Relaxed structures from a DFT study of Pt on Al's site in AlN (P63mc)

They can include metastable forms, forms that only their symmetry keeps from distorting, and reference structures, such as a clean host or a free molecule. Many lattices were held, and may come from another functional. Learned potentials proposed many of the starting structures, and made any amorphous part.

A supercell with the defect (79 Al, 80 N and 1 Pt atoms, charge -3), relaxed in r2SCAN:
160
Lattice="-12.4285 0 0 6.2142 -5.3817 9.9579 -1.5536 13.4542 0" pbc="T T T"
Al -9.384 1.795 0.01
Al -6.215 1.802 0.003
Al -3.045 1.797 0.011
Al -10.908 4.408 0.047
Al -1.52 4.409 0.049
Al -12.43 7.137 0.002
Pt -12.428 2.231 0.379
N -10.864 -0.922 1.901
N -7.767 -0.897 1.894
N -4.661 -0.892 1.892
N -1.565 -0.922 1.899
N -9.306 1.795 1.924
N -6.214 1.803 1.903
N -3.123 1.798 1.925
N -7.763 4.482 1.897
N -4.665 4.487 1.901
N -9.304 7.19 1.895
N -6.215 7.169 1.884
N -3.122 7.195 1.902
N -0.002 7.188 1.911
N -10.87 9.852 1.894
N -7.761 9.869 1.88
N -4.67 9.855 1.885
N -1.556 9.869 1.901
N -10.834 4.546 1.963
N -1.595 4.549 1.967
Al 0 3.569 2.426
Al -10.836 0.861 2.53
Al -7.763 0.905 2.482
Al -4.666 0.907 2.481
Al -1.593 0.862 2.528
N 0 1.689 2.461
Al -9.328 3.59 2.501
Al -6.214 3.59 2.489
Al -3.101 3.592 2.504
Al -10.866 6.305 2.501
Al -7.769 6.272 2.478
Al -4.658 6.278 2.484
Al -1.563 6.307 2.509
Al -9.312 8.971 2.475
Al -6.216 8.961 2.471
Al -3.113 8.978 2.485
Al -0.003 8.974 2.487
Al -10.874 11.648 2.471
Al -4.663 11.65 2.466
Al -7.765 11.663 2.466
Al -1.555 11.674 2.489
N -9.319 -1.812 4.36
N -6.212 -1.796 4.361
N -3.11 -1.813 4.357
N -0.001 -1.797 4.394
N -7.752 0.902 4.376
N -4.677 0.903 4.376
N -9.314 3.586 4.407
N -6.213 3.587 4.395
N -3.115 3.588 4.411
N -0.001 3.648 4.411
N -7.765 6.271 4.372
N -4.659 6.279 4.384
N -1.56 6.311 4.415
N 1.557 6.307 4.401
N -9.316 8.968 4.365
N -6.214 8.959 4.362
N -3.11 8.974 4.383
N -0.002 8.976 4.385
N -1.632 0.851 4.454
N 1.631 0.85 4.455
Al 0 1.786 4.79
Al -7.779 -0.895 4.939
Al -4.648 -0.894 4.939
Al -1.569 -0.918 4.995
Al 1.567 -0.918 4.996
Al -9.298 1.787 5.002
Al -6.214 1.786 4.989
Al -3.13 1.788 5.002
Al -7.767 4.484 4.985
Al -4.662 4.486 4.987
Al -1.55 4.498 4.973
Al 1.551 4.498 4.972
Al -9.312 7.179 4.975
Al -6.218 7.17 4.97
Al -3.115 7.188 4.992
Al 0.004 7.188 4.993
Al -7.765 9.861 4.959
Al -4.668 9.865 4.97
Al -1.555 9.867 4.987
Al 1.561 9.864 4.971
N -6.212 -3.595 6.83
N -3.106 -3.581 6.846
N 3.106 -3.581 6.847
N -7.799 -0.892 6.804
N -4.628 -0.891 6.803
N 0 1.79 6.814
N -6.221 7.158 6.845
N -0.001 -3.597 6.883
N -1.552 -0.917 6.888
N 1.551 -0.917 6.889
N -6.214 1.776 6.89
N -3.124 1.795 6.897
N 3.124 1.793 6.897
N -7.761 4.477 6.882
N -4.667 4.483 6.884
N -1.563 4.496 6.883
N 1.564 4.491 6.879
N -9.308 7.161 6.85
N -3.119 7.183 6.89
N 0.005 7.184 6.892
Al -6.214 -1.782 7.367
Al -1.544 0.897 7.428
Al 1.544 0.898 7.429
Al 0.001 3.572 7.42
Al -3.12 -1.8 7.47
Al 0 -1.803 7.478
Al 3.12 -1.8 7.471
Al -7.765 0.862 7.503
Al -4.663 0.863 7.502
Al -6.215 3.571 7.478
Al -3.11 3.587 7.47
Al 3.11 3.585 7.471
Al -7.765 6.281 7.47
Al -4.677 6.285 7.485
Al -1.555 6.289 7.472
Al 1.569 6.287 7.479
Al -6.22 8.968 7.488
Al -3.127 8.983 7.493
Al 0.019 8.983 7.493
Al 3.116 8.969 7.489
N -6.214 -1.438 9.114
N -4.471 -4.622 9.274
N 4.472 -4.618 9.275
N -1.546 0.894 9.348
N -0.006 3.574 9.341
N -1.539 -4.466 9.385
N 1.538 -4.462 9.384
N -3.094 -1.789 9.361
N 0.001 -1.786 9.374
N 3.094 -1.786 9.363
N -4.634 0.903 9.395
N 1.547 0.899 9.351
N 4.634 0.901 9.395
N -6.216 3.567 9.375
N -3.096 3.584 9.367
N 3.104 3.585 9.37
N -4.648 6.232 9.376
N 1.539 6.24 9.372
N -7.766 6.255 9.365
N -1.553 6.289 9.369
Al -1.562 -0.9 9.947
Al 1.561 -0.897 9.949
Al -3.099 1.785 9.949
Al -0.002 1.786 9.936
Al -1.547 4.49 9.935
Al 1.544 4.47 9.941
Al -3.122 7.191 9.945
Al 0.015 7.196 9.943
Al 3.109 7.186 9.949
Al 3.103 1.788 9.954
Al -4.657 4.461 9.953
Al 4.661 4.477 9.956
Al -6.216 7.185 9.951
